Relaxed structures from a DFT study of interstitial H near the interface of pseudomorphic Al0.25Ga0.75N on GaN(0001)

They can include metastable forms and reference structures, such as a clean host or a free molecule. Learned potentials proposed many of the starting structures, and made any amorphous part.

A periodic cell (Al40Ga280HN320, charge -1), relaxed in HSE06:
641
Lattice="12.7344 11.0283 0 -12.7344 11.0283 0 0 0 25.7721" pbc="T T T"
N -0.002 1.84 0.714
N -4.779 4.592 0.714
N -1.591 4.593 0.714
N 1.588 4.595 0.714
N 4.774 4.597 0.718
N -6.368 7.349 0.671
N -3.184 7.351 0.718
N -0.001 7.352 0.67
N 3.182 7.356 0.714
N 6.366 7.354 0.67
N -11.145 10.109 0.718
N -7.964 10.107 0.713
N -4.773 10.107 0.713
N -1.592 10.109 0.718
N 1.594 10.109 0.714
N 4.773 10.108 0.714
N 7.959 10.108 0.714
N 11.138 10.109 0.714
N -9.554 12.868 0.671
N -6.368 12.871 0.713
N -3.182 12.868 0.671
N 0 12.869 0.714
N 3.183 12.866 0.669
N 6.366 12.868 0.714
N 9.549 12.866 0.669
N -4.776 15.625 0.718
N -1.59 15.623 0.714
N 1.589 15.621 0.714
N 4.776 15.621 0.714
N -3.184 18.384 0.714
N -0.001 18.38 0.67
N 3.182 18.379 0.718
Ga -3.185 3.67 1.335
Ga -0.001 3.676 1.348
Ga 3.181 3.671 1.335
Ga -4.782 6.435 1.335
Ga -1.587 6.435 1.336
Ga 1.586 6.436 1.335
Ga 4.778 6.438 1.336
Ga -9.552 9.19 1.346
Ga -6.368 9.185 1.33
Ga -3.185 9.19 1.346
Ga 0 9.185 1.336
Ga 3.183 9.191 1.349
Ga 6.366 9.185 1.336
Ga 9.549 9.191 1.349
Ga -7.964 11.95 1.33
Ga -4.772 11.95 1.33
Ga 4.77 11.95 1.335
Ga 7.963 11.95 1.335
Ga -11.139 11.951 1.336
Ga -1.597 11.951 1.336
Ga 1.595 11.95 1.335
Ga 11.137 11.95 1.335
Ga -6.368 14.705 1.346
Ga -3.184 14.699 1.335
Ga -0.001 14.704 1.348
Ga 3.183 14.699 1.335
Ga 6.366 14.704 1.348
Ga -4.781 17.466 1.336
Ga -1.588 17.464 1.335
Ga 1.585 17.463 1.336
Ga 4.779 17.463 1.335
Ga -0.002 20.213 1.336
N -3.185 3.673 3.294
N -0.001 3.676 3.302
N 3.182 3.675 3.295
N -4.778 6.433 3.294
N -1.59 6.433 3.295
N 1.589 6.435 3.294
N 4.776 6.436 3.295
N -9.553 9.19 3.301
N -6.368 9.187 3.292
N -3.184 9.19 3.301
N 0 9.188 3.295
N 3.183 9.191 3.303
N 6.366 9.189 3.294
N 9.549 9.191 3.303
N -11.143 11.949 3.295
N -7.962 11.949 3.292
N -4.774 11.949 3.292
N -1.594 11.949 3.295
N 1.593 11.948 3.294
N 4.773 11.948 3.294
N 7.96 11.948 3.294
N 11.139 11.948 3.294
N -6.368 14.706 3.301
N -3.184 14.703 3.295
N -0.001 14.704 3.302
N 3.183 14.702 3.294
N 6.366 14.704 3.302
N -4.778 17.464 3.295
N -1.592 17.463 3.294
N 1.588 17.462 3.295
N 4.776 17.461 3.294
N -0.003 20.216 3.295
Ga -0.001 1.837 3.93
Ga -4.776 4.595 3.929
Ga -1.594 4.595 3.929
Ga 1.591 4.596 3.929
Ga 4.773 4.596 3.928
Ga -6.368 7.352 3.931
Ga -3.185 7.351 3.928
Ga -0.001 7.352 3.933
Ga 3.182 7.352 3.93
Ga 6.366 7.353 3.934
Ga -11.145 10.11 3.928
Ga -7.959 10.11 3.925
Ga -4.778 10.11 3.925
Ga -1.592 10.11 3.928
Ga 1.59 10.11 3.93
Ga 4.775 10.11 3.931
Ga 7.957 10.11 3.931
Ga 11.142 10.11 3.93
Ga -9.552 12.866 3.931
Ga -6.368 12.865 3.925
Ga -3.185 12.866 3.931
Ga -0.001 12.865 3.929
Ga 3.183 12.866 3.933
Ga 6.366 12.865 3.93
Ga 9.55 12.866 3.933
Ga -4.776 15.624 3.928
Ga -1.594 15.624 3.929
Ga 1.592 15.623 3.929
Ga 4.773 15.623 3.929
Ga -3.185 18.38 3.93
Ga -0.002 18.38 3.933
Ga 3.182 18.379 3.928
N -0.002 1.838 5.887
N -4.776 4.594 5.886
N -1.594 4.595 5.886
N 1.59 4.596 5.887
N 4.773 4.596 5.886
N -6.368 7.352 5.887
N -3.184 7.351 5.885
N -0.001 7.352 5.888
N 3.182 7.352 5.887
N 6.366 7.353 5.889
N -11.145 10.109 5.886
N -7.96 10.109 5.883
N -4.777 10.109 5.883
N -1.592 10.109 5.886
N 1.591 10.11 5.887
N 4.775 10.109 5.888
N 7.957 10.11 5.888
N 11.141 10.11 5.887
N -9.553 12.867 5.887
N -6.368 12.866 5.883
N -3.184 12.867 5.887
N 0 12.866 5.887
N 3.183 12.866 5.889
N 6.366 12.865 5.887
N 9.549 12.866 5.889
N -4.776 15.625 5.886
N -1.593 15.624 5.886
N 1.591 15.623 5.886
N 4.774 15.623 5.886
N -3.184 18.381 5.887
N -0.001 18.38 5.888
N 3.182 18.379 5.885
Ga -3.185 3.676 6.523
Ga -0.001 3.676 6.523
Ga 3.182 3.677 6.521
Ga -4.776 6.433 6.521
Ga -1.593 6.433 6.522
Ga 1.591 6.433 6.523
Ga 4.774 6.434 6.523
Ga -9.552 9.19 6.52
Ga -6.368 9.191 6.519
Ga -3.185 9.19 6.519
Ga -0.001 9.191 6.522
Ga 3.183 9.19 6.524
Ga 6.366 9.191 6.525
Ga 9.55 9.19 6.524
Ga -11.144 11.947 6.521
Ga -7.96 11.947 6.519
Ga -4.777 11.947 6.519
Ga -1.592 11.947 6.521
Ga 1.591 11.947 6.523
Ga 4.775 11.947 6.524
Ga 7.957 11.947 6.524
Ga 11.142 11.947 6.523
Ga -6.368 14.705 6.52
Ga -3.185 14.705 6.521
Ga -0.001 14.705 6.522
Ga 3.182 14.704 6.523
Ga 6.366 14.704 6.523
Ga -4.776 17.462 6.523
Ga -1.593 17.462 6.523
Ga 1.591 17.461 6.522
Ga 4.774 17.461 6.521
Ga -0.001 20.219 6.522
N -3.184 3.676 8.478
N -0.002 3.676 8.48
N 3.182 3.678 8.476
N -4.776 6.432 8.476
N -1.592 6.433 8.477
N 1.591 6.434 8.478
N 4.774 6.434 8.478
N -9.553 9.19 8.476
N -6.368 9.19 8.474
N -3.184 9.19 8.476
N 0 9.19 8.477
N 3.183 9.19 8.482
N 6.366 9.191 8.48
N 9.549 9.19 8.482
N -11.145 11.947 8.476
N -7.96 11.948 8.474
N -4.776 11.948 8.474
N -1.592 11.947 8.476
N 1.591 11.947 8.478
N 4.775 11.947 8.479
N 7.958 11.947 8.479
N 11.141 11.947 8.478
N -6.368 14.706 8.477
N -3.184 14.706 8.476
N -0.001 14.705 8.48
N 3.182 14.704 8.478
N 6.366 14.703 8.48
N -4.776 17.463 8.478
N -1.593 17.462 8.478
N 1.59 17.461 8.477
N 4.774 17.46 8.476
N -0.002 20.219 8.477
Ga -0.002 1.837 9.115
Ga -4.775 4.595 9.115
Ga -1.594 4.596 9.117
Ga 1.591 4.596 9.115
Ga 4.773 4.596 9.114
Ga -6.368 7.352 9.11
Ga -3.184 7.351 9.113
Ga -0.001 7.352 9.114
Ga 3.183 7.351 9.117
Ga 6.366 7.352 9.115
Ga -11.145 10.11 9.113
Ga -7.959 10.11 9.111
Ga -4.777 10.11 9.111
Ga -1.592 10.11 9.113
Ga 1.589 10.11 9.117
Ga 4.775 10.11 9.118
Ga 7.957 10.11 9.118
Ga 11.143 10.11 9.117
Ga -9.552 12.867 9.11
Ga -6.368 12.866 9.111
Ga -3.184 12.867 9.11
Ga -0.001 12.865 9.115
Ga 3.182 12.866 9.115
Ga 6.366 12.865 9.117
Ga 9.55 12.866 9.115
Ga -4.775 15.625 9.114
Ga -1.593 15.625 9.115
Ga 1.592 15.624 9.117
Ga 4.773 15.623 9.115
Ga -3.185 18.379 9.117
Ga -0.001 18.381 9.114
Ga 3.182 18.379 9.113
N -0.003 1.836 11.07
N -4.774 4.595 11.07
N -1.596 4.597 11.072
N 1.591 4.598 11.07
N 4.772 4.598 11.068
N -6.368 7.35 11.061
N -3.184 7.349 11.067
N 3.182 7.349 11.073
N -0.002 7.353 11.067
N 6.366 7.352 11.068
N -11.147 10.11 11.067
N -7.959 10.11 11.064
N -4.778 10.11 11.064
N -1.59 10.11 11.067
N 1.588 10.11 11.073
N 4.777 10.11 11.074
N 7.955 10.11 11.074
N 11.144 10.11 11.073
N -9.554 12.868 11.062
N -6.368 12.865 11.065
N -3.182 12.868 11.062
N 0.001 12.864 11.07
N 3.183 12.866 11.068
N 6.366 12.862 11.073
N 9.549 12.866 11.068
N -4.774 15.626 11.068
N -1.593 15.626 11.07
N 1.594 15.625 11.072
N 4.772 15.623 11.07
N -3.185 18.378 11.073
N 0 18.381 11.067
N 3.182 18.377 11.067
Ga -3.185 3.674 11.713
Ga -0.002 3.677 11.701
Ga 3.182 3.676 11.708
Ga -4.777 6.434 11.707
Ga -1.592 6.435 11.713
Ga 1.588 6.435 11.713
Ga 4.776 6.433 11.714
Ga -9.552 9.19 11.696
Ga -6.368 9.188 11.704
Ga -3.184 9.19 11.696
Ga -0.003 9.188 11.714
Ga 3.182 9.19 11.703
Ga 6.366 9.187 11.714
Ga 9.55 9.19 11.703
Ga -11.143 11.948 11.708
Ga -7.963 11.949 11.704
Ga -4.774 11.949 11.704
Ga -1.593 11.948 11.708
Ga 1.593 11.948 11.713
Ga 4.772 11.948 11.713
Ga 7.96 11.948 11.713
Ga 11.139 11.948 11.713
Ga -6.368 14.705 11.696
Ga -3.185 14.704 11.708
Ga -0.001 14.705 11.701
Ga 3.182 14.702 11.713
Ga 6.366 14.704 11.7
Ga -4.778 17.461 11.714
Ga -1.59 17.463 11.713
Ga 1.59 17.463 11.713
Ga 4.775 17.462 11.707
Ga 0 20.217 11.714
N -0.003 3.677 13.647
N -9.554 9.19 13.639
N -3.183 9.19 13.639
N 3.182 9.189 13.65
N 9.55 9.189 13.65
N -6.368 14.707 13.639
N 0 14.705 13.647
N 6.366 14.703 13.646
N -3.185 3.64 13.671
N 3.181 3.647 13.664
N -4.803 6.447 13.663
N 4.804 6.449 13.673
N -1.565 6.452 13.672
N 1.559 6.452 13.672
N -6.368 9.152 13.658
N -0.003 9.156 13.672
N 6.366 9.154 13.674
N -11.119 11.963 13.663
N -7.993 11.967 13.658
N -4.743 11.967 13.658
N -1.618 11.963 13.663
N 1.622 11.964 13.672
N 4.745 11.963 13.673
N 7.988 11.963 13.673
N 11.11 11.964 13.672
N -3.183 14.675 13.664
N 3.182 14.668 13.671
N -4.806 17.478 13.673
N -1.561 17.481 13.672
N 1.562 17.48 13.672
N 4.801 17.476 13.663
N 0.001 20.185 13.672
Ga -0.002 1.84 14.29
Ga -4.778 4.594 14.29
Ga -1.592 4.596 14.292
Ga 1.588 4.595 14.291
Ga 4.778 4.59 14.294
Al -6.368 7.347 14.262
Al 6.366 7.349 14.279
Ga -3.187 7.358 14.293
Al -0.004 7.353 14.278
Ga 3.182 7.352 14.293
Ga -11.137 10.109 14.293
Ga -7.962 10.109 14.28
Ga -4.775 10.109 14.28
Ga -1.599 10.109 14.293
Ga 1.59 10.107 14.293
Ga 4.772 10.107 14.292
Ga 7.96 10.107 14.292
Ga 11.142 10.107 14.293
Al -9.557 12.87 14.262
Ga -6.368 12.869 14.28
Al -3.179 12.87 14.262
Ga -0.001 12.868 14.29
Al 3.183 12.865 14.277
Ga 6.366 12.868 14.291
Al 9.55 12.865 14.277
Ga -4.78 15.619 14.294
Ga -1.591 15.623 14.291
Ga 1.59 15.624 14.292
Ga 4.776 15.623 14.29
Ga -3.185 18.38 14.293
Al 0.001 18.382 14.278
Ga 3.185 18.387 14.293
N -6.368 7.332 16.144
N -9.571 12.878 16.144
N -3.166 12.878 16.144
N -0.007 1.875 16.244
N -4.807 4.573 16.243
N -1.566 4.581 16.246
N 1.555 4.582 16.244
N 4.807 4.572 16.248
N 6.366 7.349 16.172
N -3.19 7.393 16.247
N -0.005 7.355 16.172
N 3.182 7.385 16.248
N -11.107 10.094 16.248
N -7.989 10.094 16.222
N -4.748 10.094 16.222
N -1.63 10.094 16.248
N 1.619 10.09 16.248
N 4.744 10.089 16.247
N 7.988 10.089 16.247
N 11.113 10.09 16.248
N -6.368 12.9 16.222
N 0.004 12.904 16.244
N 3.184 12.864 16.17
N 6.366 12.898 16.246
N 9.548 12.864 16.17
N -4.809 15.6 16.248
N -1.558 15.61 16.244
N 1.564 15.609 16.246
N 4.804 15.601 16.243
N -3.185 18.413 16.248
N 0.003 18.383 16.172
N 3.187 18.421 16.247
Al -0.004 3.679 16.847
Ga -4.787 6.437 16.85
Ga -6.368 9.168 16.825
Al 3.18 9.187 16.848
Al 9.552 9.187 16.848
Ga -7.98 11.96 16.825
Ga -4.756 11.96 16.825
Al 0.002 14.707 16.847
Al 6.366 14.703 16.846
Ga 4.785 17.465 16.85
Ga -3.186 3.667 16.851
Ga 3.179 3.667 16.85
Ga -1.593 6.443 16.855
Ga 1.579 6.439 16.852
Ga 4.782 6.429 16.855
Al -9.534 9.201 16.865
Al -3.202 9.201 16.865
Ga -0.01 9.185 16.855
Ga 6.366 9.177 16.852
Ga 4.767 11.949 16.851
Ga 7.965 11.949 16.851
Ga -11.136 11.956 16.85
Ga -1.601 11.956 16.85
Ga 1.598 11.951 16.851
Ga 11.134 11.951 16.851
Al -6.368 14.685 16.866
Ga -3.181 14.695 16.851
Ga 3.184 14.695 16.851
Ga -4.784 17.457 16.855
Ga -1.581 17.467 16.852
Ga 1.591 17.472 16.855
Ga 0.008 20.213 16.855
N -0.009 3.681 18.739
N -6.368 9.064 18.737
N 3.181 9.188 18.74
N 9.551 9.188 18.74
N -8.07 12.012 18.737
N -4.666 12.012 18.736
N 0.006 14.709 18.739
N 6.366 14.697 18.739
N -3.184 3.632 18.807
N 3.167 3.657 18.806
N -4.803 6.431 18.806
N 4.807 6.445 18.811
N -1.569 6.458 18.81
N 1.551 6.459 18.808
N 6.366 9.148 18.809
N -9.52 9.21 18.753
N -3.217 9.21 18.754
N -0.01 9.157 18.81
N -11.133 11.972 18.806
N -1.603 11.972 18.806
N 1.629 11.963 18.807
N 4.743 11.962 18.808
N 7.989 11.962 18.808
N 11.103 11.963 18.807
N -6.368 14.668 18.754
N -3.169 14.685 18.806
N 3.182 14.66 18.807
N -4.809 17.473 18.811
N -1.554 17.488 18.808
N 1.566 17.486 18.81
N 4.8 17.459 18.806
N 0.008 20.185 18.81
Ga -0.01 1.848 19.412
Ga -4.781 4.584 19.412
Ga -1.592 4.597 19.411
Ga 1.577 4.599 19.412
Ga 4.793 4.568 19.411
Al -6.368 7.33 19.397
Al 6.366 7.345 19.411
Ga -3.2 7.383 19.411
Al -0.009 7.358 19.411
Ga 3.183 7.354 19.411
Ga -11.11 10.108 19.411
Ga -1.627 10.108 19.411
Ga 1.591 10.103 19.411
Ga 4.766 10.101 19.411
Ga 7.965 10.101 19.411
Ga 11.14 10.103 19.411
Ga -7.859 10.169 19.444
Ga -4.878 10.169 19.444
Ga -6.368 12.75 19.444
Al -9.572 12.879 19.397
Al -3.164 12.879 19.397
Ga 0.007 12.876 19.412
Al 3.184 12.863 19.411
Ga 6.366 12.87 19.412
Al 9.548 12.863 19.411
Ga -4.795 15.596 19.411
Ga -1.58 15.627 19.412
Ga 1.59 15.626 19.411
Ga 4.778 15.613 19.412
Ga -3.185 18.383 19.411
Al 0.007 18.386 19.411
Ga 3.198 18.411 19.411
H -6.368 11.029 20.066
N -6.368 7.352 21.296
N -0.001 7.352 21.303
N 6.366 7.354 21.302
N -9.552 12.867 21.296
N -3.184 12.867 21.296
N 3.184 12.865 21.302
N 9.548 12.865 21.302
N -0.002 18.38 21.303
N -0.003 1.876 21.372
N -4.809 4.574 21.372
N -1.561 4.573 21.371
N 1.556 4.578 21.372
N 4.803 4.586 21.375
N -3.179 7.381 21.375
N 3.181 7.392 21.37
N -11.121 10.09 21.375
N -8.031 10.069 21.425
N -4.706 10.069 21.426
N -1.615 10.09 21.375
N 1.626 10.091 21.37
N 4.743 10.09 21.37
N 7.989 10.09 21.37
N 11.106 10.091 21.37
N -6.368 12.949 21.426
N 0.001 12.904 21.372
N 6.366 12.902 21.371
N -4.805 15.615 21.375
N -1.559 15.606 21.372
N 1.559 15.602 21.371
N 4.807 15.602 21.372
N -3.183 18.421 21.37
N 3.177 18.41 21.375
Ga -3.185 3.667 21.972
Al -0.001 3.675 21.973
Ga 3.185 3.665 21.969
Ga -4.786 6.442 21.969
Ga -1.585 6.434 21.971
Ga 1.583 6.437 21.972
Ga 4.779 6.44 21.971
Al -9.57 9.18 21.988
Ga -6.368 9.195 21.971
Al -3.167 9.18 21.988
Ga 0.002 9.183 21.971
Al 3.183 9.191 21.973
Ga 6.366 9.181 21.972
Al 9.55 9.191 21.973
Ga -7.956 11.946 21.971
Ga -4.78 11.946 21.971
Ga -11.132 11.951 21.969
Ga -1.605 11.951 21.969
Ga 1.597 11.952 21.972
Ga 4.767 11.951 21.972
Ga 7.965 11.951 21.973
Ga 11.135 11.952 21.972
Al -6.368 14.726 21.988
Ga -3.188 14.693 21.969
Al -0.001 14.703 21.973
Ga 3.183 14.696 21.972
Al 6.366 14.704 21.974
Ga -4.781 17.468 21.971
Ga -1.585 17.466 21.972
Ga 1.583 17.462 21.971
Ga 4.783 17.47 21.969
Ga -0.004 20.211 21.971
N -3.185 3.635 23.932
N 3.182 3.638 23.932
N -0.001 3.675 23.869
N -1.556 6.449 23.932
N -4.81 6.451 23.932
N 1.557 6.454 23.932
N 4.807 6.458 23.932
N -6.368 9.147 23.94
N -9.565 9.182 23.886
N -3.171 9.182 23.886
N 0.004 9.15 23.932
N 3.184 9.192 23.868
N 6.366 9.152 23.931
N 9.549 9.192 23.868
N -11.111 11.967 23.932
N -7.997 11.969 23.94
N -4.74 11.969 23.94
N -1.626 11.967 23.932
N 1.626 11.967 23.931
N 4.74 11.967 23.931
N 7.992 11.967 23.931
N 11.106 11.967 23.931
N -6.368 14.721 23.886
N -3.184 14.666 23.932
N -0.001 14.704 23.869
N 3.182 14.664 23.932
N 6.366 14.703 23.869
N -4.81 17.486 23.932
N -1.56 17.482 23.932
N 1.553 17.478 23.932
N 4.808 17.479 23.932
N -0.006 20.178 23.932
Ga 0 1.842 24.529
Ga -4.781 4.593 24.529
Ga -1.588 4.591 24.531
Ga 1.587 4.592 24.529
Ga 4.776 4.597 24.535
Al -6.368 7.353 24.54
Ga -3.182 7.353 24.535
Al 0 7.352 24.54
Ga 3.182 7.359 24.531
Al 6.366 7.353 24.54
Ga -11.144 10.107 24.535
Ga -7.968 10.105 24.524
Ga -4.769 10.105 24.523
Ga -1.593 10.107 24.535
Ga 1.596 10.107 24.531
Ga 4.77 10.107 24.531
Ga 7.962 10.107 24.531
Ga 11.136 10.107 24.531
Al -9.551 12.866 24.54
Ga -6.368 12.875 24.523
Al -3.186 12.866 24.54
Ga -0.002 12.871 24.529
Al 3.182 12.866 24.54
Ga 6.366 12.871 24.531
Al 9.55 12.866 24.54
Ga -4.778 15.625 24.535
Ga -1.59 15.62 24.529
Ga 1.585 15.619 24.531
Ga 4.779 15.621 24.529
Ga -3.184 18.387 24.531
Al -0.002 18.38 24.54
Ga 3.18 18.381 24.535
